Relaxed structures from a DFT study of the aqueous cleavage of the Si-Si bond of Si(GeH3)(SiH3)(OH)-SiH3 (a cluster model of SiGe) by F⁻; 3 further explicit waters

They can include metastable forms and fragments. Learned potentials proposed many of the starting structures.

The reactants' complex (1 F, 1 Ge, 16 H, 4 O and 3 Si atoms, charge -1, singlet), relaxed in B3LYP-D4 in a continuum of water:
25
pbc="F F F"
O -0.255 -0.301 1.431
Si -0.236 -1.096 -0.032
Si -2.058 -2.576 -0.041
Ge -0.48 0.431 -1.871
Si 1.747 -2.326 -0.348
F 1.224 1.709 1.608
O -2.469 1.507 1.562
O 3.304 1.626 0.034
O -0.545 3.354 0.638
H 0.375 0.494 1.531
H -1.955 -3.57 1.062
H -2.089 -3.313 -1.333
H -3.343 -1.842 0.114
H -0.365 -0.331 -3.21
H -1.854 1.136 -1.846
H 0.611 1.524 -1.855
H 1.642 -3.126 -1.598
H 1.992 -3.258 0.786
H 2.933 -1.433 -0.47
H -1.913 2.238 1.211
H -1.829 0.768 1.615
H 2.507 1.635 0.63
H 3.363 0.713 -0.281
H 0.175 2.759 0.987
H -0.482 3.278 -0.326

The products' complex (1 F, 1 Ge, 16 H, 4 O and 3 Si atoms, charge -1, singlet), relaxed in B3LYP-D4 in a continuum of water:
25
pbc="F F F"
O 0.294 -0.175 -1.718
Si 1.377 -1.094 -1.007
Si 0.476 -3.078 -0.085
Ge 2.728 0.1 0.595
Si -1.111 1.022 2.209
F 2.49 -1.649 -2.107
O -2.583 2.2 -1.02
O 0.208 2.427 -1.294
O -2.306 -0.575 -1.474
H -0.968 -0.046 1.197
H -0.26 -3.867 -1.113
H 1.543 -3.952 0.48
H -0.477 -2.765 1.014
H 3.223 1.458 0.041
H 1.938 0.408 1.888
H 3.982 -0.698 1.027
H -0.537 0.561 3.497
H -2.55 1.333 2.406
H -0.398 2.242 1.763
H -2.61 1.227 -1.158
H -1.621 2.398 -1.08
H 0.288 1.436 -1.449
H 0.62 2.575 -0.429
H -1.31 -0.469 -1.559
H -2.436 -1.019 -0.623

An intermediate (1 F, 1 Ge, 16 H, 4 O and 3 Si atoms, charge -1, singlet), relaxed in B3LYP-D4 in a continuum of water:
25
pbc="F F F"
O 0.001 -1.585 0.344
Si 0.757 -0.093 0.716
Si 2.786 -0.026 1.895
Ge 2.053 -0.405 -1.48
Si -0.06 1.96 -0.081
F -0.235 -0.025 2.219
O -3.424 0.135 -0.838
O -1.57 -1.589 -1.899
O -2.995 -0.028 1.926
H -0.602 -1.886 1.042
H 3.476 -1.347 1.817
H 3.696 0.969 1.259
H 2.697 0.323 3.344
H 2.933 -1.7 -1.552
H 3.071 0.711 -1.893
H 1.172 -0.538 -2.771
H -0.956 2.726 0.835
H -0.804 1.789 -1.362
H 1.108 2.837 -0.385
H -3.214 1.027 -1.153
H -2.759 -0.451 -1.279
H -0.965 -1.637 -1.118
H -1.023 -1.194 -2.595
H -3.116 0.039 0.952
H -2.027 -0.011 2.059

An intermediate (1 F, 1 Ge, 16 H, 4 O and 3 Si atoms, charge -1, singlet), relaxed in B3LYP-D4 in a continuum of water:
25
pbc="F F F"
O -1.012 -0.609 0.304
Si -0.369 0.074 1.65
Si 1.872 -0.57 2.001
Ge -0.758 2.435 1.609
Si 0.728 -3.084 -0.759
F -1.21 -0.501 2.943
O -2.655 0.715 -1.429
O 1.453 0.141 -2.111
O -0.476 2.154 -2.283
H -0.469 -1.395 -0.118
H 2.713 -0.163 0.849
H 2.004 -2.034 2.22
H 2.372 0.13 3.217
H -0.535 3.044 3.009
H 0.224 3.111 0.63
H -2.197 2.753 1.156
H 2.24 -3.1 -0.921
H 0.603 -4.191 0.275
H 0.361 -3.887 -1.997
H -2.967 0.098 -2.108
H -2.124 0.164 -0.804
H 1.054 -0.598 -1.612
H 0.753 0.833 -2.143
H -0.299 2.786 -1.57
H -1.307 1.693 -2.007
